Relaxed structures: FrCoBr3

One point defect at a time was put into FrCoBr3: Co vacancy; Br vacancy. The perfect cell has 30 atoms. Its lattice was held, and the atoms relaxed.

FrCoBr3 (P63/mmc), spin-polarized, relaxed in r2SCAN (VASP):
{"group": "P6_3/mmc", "cell": {"a": 7.712, "c": 6.301}, "sites": [["Br", "6h", 0.1552, 0.3103, 0.25], ["Co", "2a", 0, 0, 0], ["Fr", "2d", "1/3", "2/3", 0.75]]}

FrCoBr3 (P63/mmc), spin-polarized, relaxed in PBEsol (VASP):
{"group": "P6_3/mmc", "cell": {"a": 7.538, "c": 6.087}, "sites": [["Br", "6h", 0.1556, 0.3111, 0.75], ["Co", "2a", 0, 0, 0], ["Fr", "2c", "1/3", "2/3", 0.25]]}

A neutral Co vacancy in FrCoBr3 (P63/mmc), 30-atom cell, spin-polarized, relaxed in PBEsol (VASP):
{"group": "R-3", "cell": {"a": 13.056, "c": 18.261}, "sites": [["Br", "18f", 0.0003, 0.1603, 0.5899], ["Br", "18f", 0.0014, 0.1561, 0.9182], ["Br", "18f", 0.0015, 0.8479, 0.7528], ["Co", "3a", 0, 0, 0], ["Co", "6c", 0, 0, 0.1633], ["Co", "6c", 0, 0, 0.3438], ["Fr", "18f", 0.0016, 0.3283, 0.4178]]}

A neutral Br vacancy in FrCoBr3 (P63/mmc), 30-atom cell, spin-polarized, relaxed in r2SCAN (VASP):
{"group": "C2", "cell": {"a": 14.774, "b": 13.358, "c": 9.959, "beta": 97.78}, "sites": [["Br", "2a", 0, 0.0729, 0], ["Br", "4c", 0.0741, 0.4775, 0.6495], ["Br", "4c", 0.0783, 0.8382, 0.1548], ["Br", "4c", 0.0878, 0.3393, 0.1855], ["Br", "4c", 0.0878, 0.9958, 0.6749], ["Br", "4c", 0.165, 0.7587, 0.828], ["Br", "4c", 0.1715, 0.5834, 0.3308], ["Br", "4c", 0.2395, 0.3394, 0.4902], ["Br", "4c", 0.2455, 0.9914, 0.9878], ["Co", "4c", 0.082, 0.9162, 0.9155], ["Co", "4c", 0.0952, 0.4352, 0.4061], ["Co", "4c", 0.2457, 0.9152, 0.7506], ["Fr", "2a", 0, 0.5849, 0], ["Fr", "2b", 0, 0.7522, 0.5], ["Fr", "4c", 0.1696, 0.2466, 0.8491], ["Fr", "4c", 0.1702, 0.0775, 0.3255]]}

A neutral Br vacancy in FrCoBr3 (P63/mmc), 30-atom cell, spin-polarized, relaxed in PBEsol (VASP):
{"group": "C2", "cell": {"a": 14.318, "b": 13.056, "c": 9.689, "beta": 97.16}, "sites": [["Br", "2a", 0, 0.0742, 0], ["Br", "4c", 0.0732, 0.4805, 0.6479], ["Br", "4c", 0.0794, 0.837, 0.1572], ["Br", "4c", 0.0847, 0.3346, 0.1832], ["Br", "4c", 0.0906, 0.9946, 0.6764], ["Br", "4c", 0.1667, 0.7634, 0.8276], ["Br", "4c", 0.1709, 0.587, 0.3305], ["Br", "4c", 0.2395, 0.3349, 0.4947], ["Br", "4c", 0.2452, 0.991, 0.9839], ["Co", "4c", 0.0778, 0.9159, 0.9205], ["Co", "4c", 0.0987, 0.4331, 0.402], ["Co", "4c", 0.2438, 0.4184, 0.259], ["Fr", "2a", 0, 0.5832, 0], ["Fr", "2b", 0, 0.7506, 0.5], ["Fr", "4c", 0.1689, 0.2479, 0.8467], ["Fr", "4c", 0.1704, 0.0771, 0.3284]]}
